Relaxed structures from a DFT study of Co substituting for Al at the Σ5 (210)[001] symmetric tilt grain boundary in L12 Al3Sc

They can include metastable forms and reference structures, such as a clean host or a free molecule. Learned potentials proposed many of the starting structures, and made any amorphous part.

A periodic cell (Al80CoSc27, net moment 1.4 μB), relaxed in r2SCAN:
108
Lattice="12.2598 0 0 0 12.2598 0 0 0 12.2598" pbc="T T T"
Sc 4.081 0.005 0.004
Sc 8.179 0.005 0.004
Al 6.131 2.043 0.002
Sc 4.081 4.081 0.004
Sc 8.18 4.081 0.004
Al 2.043 6.123 0.008
Al 6.13 6.127 0.004
Al 10.219 6.124 0.007
Sc 0.001 8.173 0.002
Sc 4.083 8.173 0.002
Sc 8.178 8.173 0.002
Al 2.043 10.222 0.008
Al 6.131 10.218 0.004
Al 10.218 10.222 0.007
Al 1.975 2.043 0.091
Al 10.281 2.043 0.086
Al 6.13 0.001 2.043
Al 1.989 0.066 2.044
Al 10.272 0.067 2.043
Co 0.001 2.043 2.043
Al 4.101 2.043 2.044
Al 8.16 2.042 2.043
Al 1.989 4.019 2.043
Al 10.272 4.02 2.043
Al 6.13 4.085 2.044
Al 0.001 6.127 2.043
Al 4.079 6.121 2.043
Al 8.182 6.121 2.044
Al 2.041 8.173 2.044
Al 6.13 8.173 2.043
Al 10.22 8.172 2.043
Al 0.001 10.218 2.044
Al 4.079 10.224 2.043
Al 8.182 10.224 2.044
Al 1.98 2.042 4.001
Al 10.286 2.043 3.996
Sc 4.081 0.004 4.083
Sc 8.18 0.005 4.083
Al 6.13 2.043 4.085
Sc 0.001 4.101 4.093
Sc 4.081 4.081 4.083
Sc 8.18 4.081 4.083
Al 2.043 6.124 4.08
Al 6.13 6.127 4.083
Al 10.218 6.123 4.079
Sc 0 8.172 4.086
Sc 4.083 8.172 4.085
Sc 8.178 8.172 4.085
Al 2.042 10.221 4.08
Al 6.13 10.218 4.083
Al 10.218 10.223 4.079
Sc 0.001 12.244 4.093
Al 2.041 0.008 6.122
Al 6.13 0.003 6.129
Al 10.221 0.007 6.121
Al -0.001 2.043 6.119
Al 4.077 2.042 6.122
Al 8.184 2.042 6.121
Al 2.041 4.077 6.123
Al 6.13 4.082 6.129
Al 10.221 4.078 6.122
Al 0.001 6.13 6.131
Al 4.085 6.126 6.128
Al 8.174 6.126 6.129
Al 2.044 8.172 6.13
Al 6.13 8.173 6.128
Al 10.217 8.173 6.13
Al 0.001 10.216 6.131
Al 4.086 10.219 6.128
Al 8.174 10.219 6.128
Sc 0.001 0.003 8.173
Sc 4.082 0.002 8.173
Sc 8.179 0.002 8.173
Al 2.041 2.043 8.173
Al 6.13 2.043 8.174
Al 10.22 2.043 8.174
Sc 0 4.082 8.174
Sc 4.082 4.084 8.174
Sc 8.179 4.084 8.174
Al 2.043 6.127 8.173
Al 6.13 6.125 8.174
Al 10.217 6.128 8.174
Sc 0.001 8.173 8.173
Sc 4.091 8.173 8.174
Sc 8.169 8.173 8.174
Al 2.044 10.218 8.173
Al 6.13 10.22 8.173
Al 10.217 10.218 8.174
Al 2.04 0.008 10.225
Al 6.13 0.004 10.218
Al 10.22 0.008 10.225
Al 0.001 2.043 10.228
Al 4.076 2.043 10.226
Al 8.184 2.043 10.225
Al 2.04 4.078 10.226
Al 6.131 4.083 10.218
Al 10.22 4.077 10.225
Al 0 6.129 10.216
Al 4.087 6.126 10.219
Al 8.175 6.127 10.218
Al 2.044 8.172 10.217
Al 6.13 8.172 10.22
Al 10.217 8.173 10.217
Al 0 10.215 10.216
Al 4.087 10.219 10.218
Al 8.175 10.219 10.219
Sc 0 4.101 12.254
Sc 0.001 12.244 12.254

A periodic cell (Al125CoSc42), relaxed in r2SCAN with the first 24 atoms held:
168
Lattice="12.2598 0 0 0 9.1379 0 0 0 26.415" pbc="T T T"
Al 2.043 1.541 0.216
Al 6.13 1.541 0.216
Al 10.217 1.541 0.216
Sc 0 8.482 0.871
Sc 4.087 8.482 0.871
Sc 8.173 8.482 0.871
Al 2.043 4.019 1.262
Al 6.13 4.019 1.262
Al 10.217 4.019 1.262
Al 0 2.273 1.929
Al 4.087 2.273 1.929
Al 8.173 2.273 1.929
Al 0 6.841 24.487
Al 4.087 6.841 24.487
Al 8.173 6.841 24.487
Al 2.043 8.588 25.153
Al 6.13 8.588 25.153
Al 10.217 8.588 25.153
Sc 0 3.913 25.544
Sc 4.087 3.913 25.544
Sc 8.173 3.913 25.544
Al 2.043 6.11 26.199
Al 6.13 6.11 26.199
Al 10.217 6.11 26.199
Al 2.045 6.921 2.265
Al 6.132 6.922 2.264
Al 10.218 6.922 2.264
Al 2.044 0.462 2.873
Al 6.131 0.463 2.873
Al 10.217 0.462 2.873
Sc 0 5.024 2.988
Sc 4.087 5.024 2.988
Sc 8.173 5.026 2.989
Al 0.001 7.795 3.845
Al 4.085 7.795 3.845
Al 8.173 7.797 3.843
Al 2.041 3.2 3.899
Al 6.127 3.2 3.898
Al 10.215 3.201 3.897
Sc 0 1.387 4.766
Sc 4.083 1.386 4.766
Sc 8.172 1.389 4.767
Al 2.042 5.925 4.835
Al 6.127 5.929 4.832
Al 10.217 5.93 4.832
Al 4.085 4.11 5.731
Al 8.171 4.115 5.73
Al 12.258 4.11 5.731
Al 2.042 8.688 5.674
Al 6.125 8.691 5.677
Al 10.218 8.692 5.677
Al 2.042 2.287 6.639
Al 6.124 2.291 6.631
Al 10.22 2.291 6.631
Sc 0.003 6.857 6.632
Sc 4.081 6.857 6.632
Sc 8.172 6.863 6.624
Al 8.172 0.469 7.535
Al 0.01 0.467 7.552
Al 4.073 0.467 7.552
Al 2.042 5.021 7.595
Al 6.125 5.029 7.583
Al 10.219 5.029 7.584
Al 2.042 7.81 8.438
Al 6.12 7.802 8.426
Al 10.223 7.803 8.427
Sc 0.007 3.19 8.498
Sc 4.077 3.189 8.497
Sc 8.172 3.193 8.492
Al 2.042 1.395 9.395
Al 6.111 1.382 9.352
Al 10.234 1.382 9.353
Al 0.005 5.913 9.412
Al 4.078 5.913 9.412
Al 8.171 5.93 9.392
Sc 0.031 8.708 10.331
Sc 4.05 8.708 10.33
Sc 8.171 8.703 10.282
Al 6.112 4.109 10.381
Al 10.229 4.109 10.381
Al 2.041 4.056 10.539
Al 2.04 6.746 10.933
Al 10.216 6.79 10.949
Al 6.124 6.792 10.95
Al 8.171 2.333 11.306
Al 0.073 2.398 11.454
Al 4.009 2.398 11.453
Al 6.116 0.631 11.96
Al 10.228 0.633 11.961
Al 2.043 0.826 12.114
Sc 8.172 5.268 12.341
Sc 4.106 5.274 12.363
Sc 12.238 5.278 12.362
Co 2.039 3.137 12.906
Al 6.153 3.077 13.039
Al 10.187 3.078 13.039
Al 2.042 7.664 13.338
Al 6.146 7.644 13.395
Al 10.197 7.644 13.393
Sc 4.149 0.655 14.091
Sc 8.171 0.686 14.085
Sc 12.193 0.658 14.091
Al 2.042 5.046 14.332
Al 6.146 5.194 14.462
Al 10.199 5.195 14.462
Al 0.027 6.872 15.08
Al 4.056 6.873 15.081
Al 8.171 6.907 15.135
Al 2.043 2.29 15.163
Al 6.141 2.213 15.482
Al 10.204 2.213 15.482
Al 2.043 8.734 16.006
Sc 4.099 4.125 16.103
Sc 12.246 4.124 16.102
Al 6.134 8.687 16.065
Al 10.212 8.687 16.065
Sc 8.173 4.133 16.159
Al 0.041 1.376 16.978
Al 4.044 1.376 16.977
Al 8.172 1.361 17.041
Al 2.043 5.946 16.995
Al 6.128 5.958 17.076
Al 10.219 5.957 17.076
Al 2.042 3.211 17.913
Sc 0.012 7.772 17.908
Sc 4.072 7.772 17.908
Sc 8.172 7.77 17.945
Al 6.128 3.232 18.003
Al 10.218 3.232 18.002
Al 2.042 0.465 18.828
Al 6.119 0.473 18.831
Al 10.227 0.474 18.83
Al 0.014 5.039 18.866
Al 4.069 5.039 18.866
Al 8.172 5.041 18.896
Sc 0.009 2.3 19.774
Sc 4.075 2.301 19.775
Sc 8.172 2.301 19.802
Al 2.041 6.865 19.773
Al 6.121 6.868 19.791
Al 10.222 6.867 19.79
Al 2.041 4.125 20.731
Al 6.122 4.126 20.748
Al 10.22 4.126 20.747
Al 0.001 8.693 20.682
Al 4.083 8.692 20.682
Al 8.172 8.692 20.693
Al 2.042 1.371 21.581
Al 6.123 1.367 21.585
Al 10.221 1.367 21.585
Sc 0.003 5.962 21.645
Sc 4.08 5.962 21.645
Sc 8.172 5.963 21.654
Al 2.041 7.775 22.515
Al 6.125 7.774 22.521
Al 10.217 7.774 22.521
Al 0.001 3.23 22.569
Al 4.082 3.23 22.569
Al 8.172 3.231 22.578
Sc 0.001 0.459 23.426
Sc 4.084 0.458 23.426
Sc 8.173 0.458 23.427
Al 2.041 5.031 23.538
Al 6.124 5.031 23.543
Al 10.216 5.032 23.543
Al 2.042 2.357 24.153
Al 6.126 2.357 24.152
Al 10.217 2.357 24.152

A periodic cell (Al125CoSc42), relaxed in r2SCAN with the first 24 atoms held:
168
Lattice="12.2598 0 0 0 9.1379 0 0 0 26.415" pbc="T T T"
Al 2.043 1.541 0.216
Al 6.13 1.541 0.216
Al 10.217 1.541 0.216
Sc 0 8.482 0.871
Sc 4.087 8.482 0.871
Sc 8.173 8.482 0.871
Al 2.043 4.019 1.262
Al 6.13 4.019 1.262
Al 10.217 4.019 1.262
Al 0 2.273 1.929
Al 4.087 2.273 1.929
Al 8.173 2.273 1.929
Al 0 6.841 24.487
Al 4.087 6.841 24.487
Al 8.173 6.841 24.487
Al 2.043 8.588 25.153
Al 6.13 8.588 25.153
Al 10.217 8.588 25.153
Sc 0 3.913 25.544
Sc 4.087 3.913 25.544
Sc 8.173 3.913 25.544
Al 2.043 6.11 26.199
Al 6.13 6.11 26.199
Al 10.217 6.11 26.199
Al 2.048 6.922 2.26
Al 6.131 6.923 2.261
Al 10.214 6.923 2.26
Al 2.047 0.462 2.865
Al 6.13 0.463 2.875
Al 10.214 0.462 2.866
Sc 0 5.028 2.979
Sc 4.091 5.026 2.986
Sc 8.168 5.026 2.985
Al 0 7.797 3.831
Al 4.088 7.796 3.843
Al 8.17 7.796 3.842
Al 2.044 3.199 3.888
Al 6.128 3.201 3.902
Al 10.212 3.199 3.887
Sc 12.258 1.389 4.75
Sc 4.085 1.387 4.769
Sc 8.171 1.387 4.769
Al 2.045 5.929 4.822
Al 6.129 5.929 4.834
Al 10.213 5.928 4.821
Al 4.087 4.11 5.732
Al 8.169 4.109 5.731
Al 12.258 4.112 5.705
Al 2.041 8.686 5.655
Al 6.128 8.69 5.687
Al 10.217 8.687 5.655
Al 2.04 2.281 6.622
Al 6.128 2.288 6.64
Al 10.216 2.281 6.622
Sc 4.082 6.858 6.623
Sc 8.175 6.858 6.623
Sc 12.258 6.858 6.608
Al 4.082 0.464 7.547
Al 8.175 0.463 7.546
Al 12.258 0.458 7.511
Al 2.042 5.025 7.58
Al 6.129 5.016 7.58
Al 10.216 5.025 7.58
Sc 12.258 3.192 8.407
Al 2.039 7.807 8.406
Al 6.128 7.787 8.44
Al 10.217 7.808 8.405
Sc 4.06 3.183 8.503
Sc 8.196 3.183 8.502
Al 1.95 1.405 9.398
Al 6.128 1.378 9.364
Al 10.306 1.405 9.398
Al 4.107 5.913 9.39
Al 8.148 5.913 9.389
Al 12.258 5.903 9.364
Sc 12.258 8.625 10.261
Sc 4.036 8.697 10.313
Sc 8.217 8.697 10.312
Al 1.862 3.988 10.448
Al 10.39 3.989 10.445
Al 6.127 4.105 10.355
Al 2.052 6.723 10.905
Al 10.201 6.724 10.904
Al 6.126 6.781 10.962
Co 12.255 2.255 11.203
Al 4.032 2.326 11.334
Al 8.224 2.325 11.333
Al 6.128 0.602 11.944
Al 1.898 0.74 11.956
Al 10.357 0.735 11.954
Sc 4.062 5.211 12.323
Sc 8.197 5.209 12.32
Sc 12.256 5.507 12.387
Al 1.461 3.076 12.988
Al 6.126 3.059 12.99
Al 10.778 3.074 12.983
Al 2.061 7.664 13.33
Al 10.193 7.662 13.331
Al 6.129 7.64 13.396
Sc 4.081 0.683 14.049
Sc 8.176 0.685 14.049
Sc 12.256 0.605 14.162
Al 2.062 5.148 14.426
Al 10.196 5.148 14.428
Al 6.13 5.17 14.439
Al 4.08 6.898 15.097
Al 8.175 6.896 15.098
Al 12.258 6.892 15.111
Al 2.053 2.245 15.406
Al 10.206 2.246 15.407
Al 6.13 2.228 15.451
Al 2.051 8.703 16.05
Al 6.13 8.699 16.043
Sc 0 4.122 16.094
Al 10.209 8.703 16.051
Sc 4.098 4.145 16.165
Sc 8.161 4.144 16.166
Al -0.001 1.377 17.029
Al 4.08 1.368 17.007
Al 8.178 1.367 17.008
Al 2.036 5.953 17.057
Al 6.13 5.965 17.07
Al 10.224 5.953 17.059
Sc -0.001 7.775 17.927
Sc 4.082 7.771 17.928
Sc 8.175 7.771 17.93
Al 2.035 3.227 17.983
Al 6.13 3.233 18.003
Al 10.224 3.227 17.984
Al 2.039 0.47 18.84
Al 6.13 0.471 18.834
Al 10.22 0.469 18.84
Al -0.001 5.039 18.877
Al 4.082 5.045 18.894
Al 8.174 5.045 18.894
Sc -0.001 2.3 19.8
Sc 4.083 2.301 19.79
Sc 8.175 2.302 19.79
Al 2.038 6.867 19.791
Al 6.128 6.871 19.793
Al 10.218 6.867 19.792
Al 2.041 4.128 20.748
Al 10.216 4.127 20.748
Al -0.001 8.691 20.694
Al 4.085 8.693 20.691
Al 8.174 8.694 20.691
Al 6.128 4.128 20.754
Al 2.043 1.368 21.591
Al 6.129 1.369 21.589
Al 10.215 1.369 21.59
Sc 4.083 5.965 21.656
Sc 8.174 5.964 21.655
Sc 12.258 5.962 21.655
Al 2.039 7.775 22.523
Al 6.128 7.776 22.522
Al 10.216 7.775 22.523
Al 4.086 3.231 22.577
Al 8.172 3.231 22.576
Al 12.258 3.231 22.577
Sc -0.001 0.461 23.433
Sc 4.086 0.459 23.431
Sc 8.173 0.459 23.43
Al 2.04 5.032 23.545
Al 6.127 5.032 23.544
Al 10.214 5.032 23.546
Al 2.043 2.358 24.155
Al 6.129 2.358 24.154
Al 10.214 2.359 24.155

A periodic cell (Al125CoSc42, net moment 0.9 μB), relaxed in r2SCAN with the first 24 atoms held:
168
Lattice="12.2598 0 0 0 9.1379 0 0 0 26.415" pbc="T T T"
Al 2.043 1.541 0.216
Al 6.13 1.541 0.216
Al 10.217 1.541 0.216
Sc 0 8.482 0.871
Sc 4.087 8.482 0.871
Sc 8.173 8.482 0.871
Al 2.043 4.019 1.262
Al 6.13 4.019 1.262
Al 10.217 4.019 1.262
Al 0 2.273 1.929
Al 4.087 2.273 1.929
Al 8.173 2.273 1.929
Al 0 6.841 24.487
Al 4.087 6.841 24.487
Al 8.173 6.841 24.487
Al 2.043 8.588 25.153
Al 6.13 8.588 25.153
Al 10.217 8.588 25.153
Sc 0 3.913 25.544
Sc 4.087 3.913 25.544
Sc 8.173 3.913 25.544
Al 2.043 6.11 26.199
Al 6.13 6.11 26.199
Al 10.217 6.11 26.199
Al 2.045 6.925 2.259
Al 6.132 6.925 2.26
Al 10.218 6.925 2.259
Al 2.044 0.464 2.87
Al 6.13 0.465 2.868
Al 10.217 0.465 2.868
Sc 4.088 5.029 2.98
Sc 8.174 5.027 2.981
Sc 12.258 5.029 2.98
Al -0.001 7.8 3.836
Al 4.086 7.8 3.836
Al 8.173 7.798 3.837
Al 2.042 3.203 3.893
Al 6.128 3.203 3.892
Al 10.215 3.202 3.892
Sc 0.002 1.39 4.765
Sc 4.081 1.391 4.765
Sc 8.172 1.389 4.761
Al 2.042 5.932 4.82
Al 6.131 5.931 4.822
Al 10.214 5.932 4.822
Al 4.085 4.117 5.719
Al 8.171 4.117 5.719
Al 12.258 4.117 5.719
Al 2.042 8.691 5.662
Al 6.126 8.693 5.667
Al 10.218 8.693 5.667
Al 2.042 2.285 6.638
Al 6.124 2.291 6.622
Al 10.219 2.291 6.622
Sc 0.001 6.865 6.613
Sc 4.083 6.866 6.613
Sc 8.172 6.867 6.615
Al 0.019 0.466 7.55
Al 4.064 0.467 7.55
Al 8.172 0.465 7.523
Al 2.042 5.035 7.563
Al 6.128 5.029 7.566
Al 10.217 5.029 7.566
Al 2.042 7.802 8.423
Al 6.119 7.792 8.418
Al 10.224 7.792 8.418
Sc 0.006 3.2 8.473
Sc 4.078 3.2 8.474
Sc 8.172 3.188 8.476
Al 6.115 1.376 9.344
Al 10.231 1.376 9.345
Al 0.003 5.929 9.384
Al 4.08 5.929 9.384
Al 8.171 5.915 9.38
Al 2.042 1.377 9.466
Al 2.041 4.122 10.346
Al 6.112 4.091 10.35
Al 10.229 4.091 10.35
Sc 0.018 8.677 10.332
Sc 4.064 8.678 10.33
Sc 8.171 8.687 10.26
Al 6.13 6.765 10.947
Al 10.209 6.764 10.947
Al 2.04 6.791 10.95
Al 0.078 2.242 11.311
Al 4.005 2.242 11.313
Al 8.171 2.314 11.289
Co 2.043 0.614 11.896
Al 6.137 0.601 11.947
Al 10.207 0.602 11.948
Sc 4.093 5.202 12.301
Sc 8.171 5.21 12.321
Sc 12.25 5.201 12.3
Al 2.039 2.962 12.975
Al 6.089 3.051 12.992
Al 10.248 3.051 12.991
Al 2.041 7.787 13.316
Al 6.124 7.633 13.392
Al 10.223 7.634 13.392
Sc 0.028 0.71 14.018
Sc 4.057 0.709 14.018
Sc 8.172 0.696 14.068
Al 2.044 5.197 14.367
Al 6.129 5.167 14.441
Al 10.218 5.166 14.441
Al 0.024 6.904 15.074
Al 4.061 6.905 15.075
Al 8.172 6.894 15.106
Al 10.223 2.223 15.45
Al 2.044 2.223 15.461
Al 6.123 2.222 15.451
Al 2.044 8.692 16.039
Al 6.121 8.696 16.046
Al 10.228 8.697 16.045
Sc 0.009 4.132 16.126
Sc 4.078 4.132 16.126
Sc 8.173 4.135 16.15
Al 0.002 1.356 17.013
Al 4.085 1.357 17.014
Al 8.173 1.362 17.019
Al 2.044 5.959 17.037
Al 6.126 5.955 17.063
Al 10.222 5.954 17.063
Sc 0.002 7.763 17.931
Sc 4.084 7.763 17.93
Sc 8.173 7.766 17.93
Al 2.043 3.232 17.991
Al 6.126 3.229 17.995
Al 10.22 3.228 17.996
Al 2.043 0.463 18.835
Al 6.128 0.467 18.836
Al 10.218 0.466 18.837
Al 0.003 5.037 18.882
Al 4.081 5.037 18.882
Al 8.172 5.039 18.891
Sc 0.001 2.296 19.796
Sc 4.084 2.297 19.797
Sc 8.173 2.298 19.795
Al 2.043 6.861 19.789
Al 6.128 6.864 19.792
Al 10.216 6.864 19.792
Al 6.128 4.125 20.75
Al 10.216 4.124 20.75
Al 0 8.688 20.692
Al 4.085 8.688 20.692
Al 8.173 8.69 20.692
Al 2.042 4.124 20.75
Al 2.043 1.365 21.589
Al 6.129 1.365 21.59
Al 10.216 1.364 21.59
Sc -0.001 5.96 21.654
Sc 4.085 5.96 21.655
Sc 8.172 5.962 21.656
Al 2.041 7.773 22.521
Al 6.128 7.773 22.522
Al 10.215 7.773 22.523
Al 4.086 3.229 22.577
Al 8.172 3.229 22.577
Al 12.258 3.229 22.577
Sc 0 0.457 23.43
Sc 4.085 0.458 23.43
Sc 8.173 0.458 23.431
Al 2.04 5.031 23.546
Al 6.126 5.031 23.545
Al 10.213 5.032 23.546
Al 2.043 2.357 24.155
Al 6.129 2.357 24.155
Al 10.215 2.357 24.155

A periodic cell (Al125CoSc42, net moment 0.8 μB), relaxed in r2SCAN with the first 24 atoms held:
168
Lattice="12.2598 0 0 0 9.1379 0 0 0 26.415" pbc="T T T"
Al 2.043 1.541 0.216
Al 6.13 1.541 0.216
Al 10.217 1.541 0.216
Sc 0 8.482 0.871
Sc 4.087 8.482 0.871
Sc 8.173 8.482 0.871
Al 2.043 4.019 1.262
Al 6.13 4.019 1.262
Al 10.217 4.019 1.262
Al 0 2.273 1.929
Al 4.087 2.273 1.929
Al 8.173 2.273 1.929
Al 0 6.841 24.487
Al 4.087 6.841 24.487
Al 8.173 6.841 24.487
Al 2.043 8.588 25.153
Al 6.13 8.588 25.153
Al 10.217 8.588 25.153
Sc 0 3.913 25.544
Sc 4.087 3.913 25.544
Sc 8.173 3.913 25.544
Al 2.043 6.11 26.199
Al 6.13 6.11 26.199
Al 10.217 6.11 26.199
Al 2.045 6.926 2.257
Al 6.134 6.925 2.258
Al 10.217 6.926 2.258
Al 2.043 0.462 2.868
Al 6.13 0.462 2.869
Al 10.217 0.462 2.869
Sc 4.089 5.028 2.973
Sc 8.174 5.027 2.979
Sc 12.258 5.027 2.973
Al -0.001 7.795 3.835
Al 4.087 7.795 3.834
Al 8.173 7.797 3.837
Al 2.042 3.2 3.886
Al 6.128 3.2 3.89
Al 10.215 3.201 3.891
Sc 0.001 1.383 4.761
Sc 4.083 1.382 4.761
Sc 8.172 1.388 4.761
Al 2.043 5.928 4.813
Al 6.13 5.928 4.821
Al 10.216 5.928 4.821
Al 4.085 4.112 5.709
Al 8.171 4.117 5.719
Al 12.258 4.112 5.709
Al 2.042 8.683 5.681
Al 6.127 8.69 5.667
Al 10.218 8.69 5.668
Al 2.042 2.292 6.612
Al 6.125 2.289 6.618
Al 10.22 2.29 6.618
Sc 0.002 6.857 6.604
Sc 4.083 6.858 6.604
Sc 8.173 6.859 6.616
Al 0.02 0.451 7.541
Al 4.065 0.451 7.541
Al 8.172 0.463 7.522
Al 2.043 5.021 7.538
Al 6.113 5.039 7.58
Al 10.233 5.04 7.581
Al 6.114 7.786 8.416
Al 10.23 7.786 8.417
Sc 0.009 3.198 8.463
Sc 4.076 3.197 8.462
Sc 8.172 3.193 8.47
Al 2.042 7.735 8.502
Al 2.043 1.395 9.348
Al 6.115 1.376 9.334
Al 10.23 1.377 9.335
Al 8.172 5.925 9.381
Al 0.1 5.954 9.434
Al 3.984 5.953 9.433
Al 6.105 4.128 10.34
Al 10.236 4.128 10.341
Sc 0.02 8.664 10.315
Sc 4.064 8.663 10.313
Sc 8.172 8.697 10.266
Al 2.042 4.25 10.356
Co 2.039 6.801 10.878
Al 6.124 6.773 10.934
Al 10.217 6.772 10.934
Al 0.022 2.336 11.278
Al 4.061 2.337 11.277
Al 8.172 2.336 11.284
Al 2.044 0.594 11.939
Al 6.126 0.619 11.948
Al 10.22 0.62 11.949
Sc 8.171 5.242 12.329
Sc 0.05 5.309 12.33
Sc 4.036 5.309 12.329
Al 2.039 3.07 13.003
Al 6.103 3.08 12.993
Al 10.236 3.08 12.994
Al 2.043 7.532 13.19
Al 6.129 7.643 13.385
Al 10.217 7.644 13.386
Sc 0.002 0.702 14.061
Sc 4.085 0.702 14.06
Sc 8.172 0.707 14.064
Al 2.043 5.171 14.469
Al 6.122 5.176 14.453
Al 10.225 5.177 14.453
Al 0.02 6.906 15.087
Al 4.065 6.907 15.087
Al 8.172 6.901 15.112
Al 2.043 2.232 15.457
Al 6.128 2.24 15.455
Al 10.219 2.24 15.455
Al 2.044 8.685 15.995
Al 10.22 8.704 16.05
Al 6.129 8.704 16.05
Sc 0 4.141 16.162
Sc 4.086 4.141 16.163
Sc 8.173 4.144 16.16
Al 0.002 1.366 17.02
Al 4.085 1.366 17.02
Al 8.173 1.371 17.023
Al 2.044 5.959 17.081
Al 6.13 5.965 17.076
Al 10.22 5.965 17.076
Sc 0.004 7.775 17.928
Sc 4.083 7.775 17.928
Sc 8.173 7.775 17.935
Al 2.043 3.233 18.007
Al 6.13 3.236 18.006
Al 10.217 3.236 18.006
Al 2.044 0.471 18.835
Al 6.129 0.471 18.842
Al 10.218 0.471 18.842
Al 0 5.047 18.899
Al 4.085 5.047 18.9
Al 8.172 5.047 18.899
Sc 0 2.301 19.799
Sc 4.086 2.301 19.799
Sc 8.173 2.302 19.8
Al 2.043 6.873 19.797
Al 6.128 6.872 19.798
Al 10.217 6.872 19.797
Al 0 8.694 20.695
Al 4.085 8.694 20.695
Al 8.172 8.694 20.697
Al 2.042 4.129 20.757
Al 6.129 4.13 20.757
Al 10.215 4.13 20.756
Al 2.043 1.367 21.593
Al 6.129 1.368 21.594
Al 10.216 1.368 21.594
Sc -0.001 5.966 21.66
Sc 4.085 5.966 21.661
Sc 8.172 5.966 21.661
Al 2.041 7.777 22.526
Al 6.128 7.777 22.525
Al 10.215 7.777 22.525
Al -0.001 3.232 22.58
Al 4.085 3.232 22.58
Al 8.172 3.232 22.58
Sc 0 0.46 23.434
Sc 4.086 0.46 23.434
Sc 8.173 0.461 23.434
Al 2.041 5.033 23.547
Al 6.127 5.033 23.547
Al 10.214 5.034 23.547
Al 2.043 2.358 24.156
Al 6.129 2.359 24.157
Al 10.215 2.359 24.157
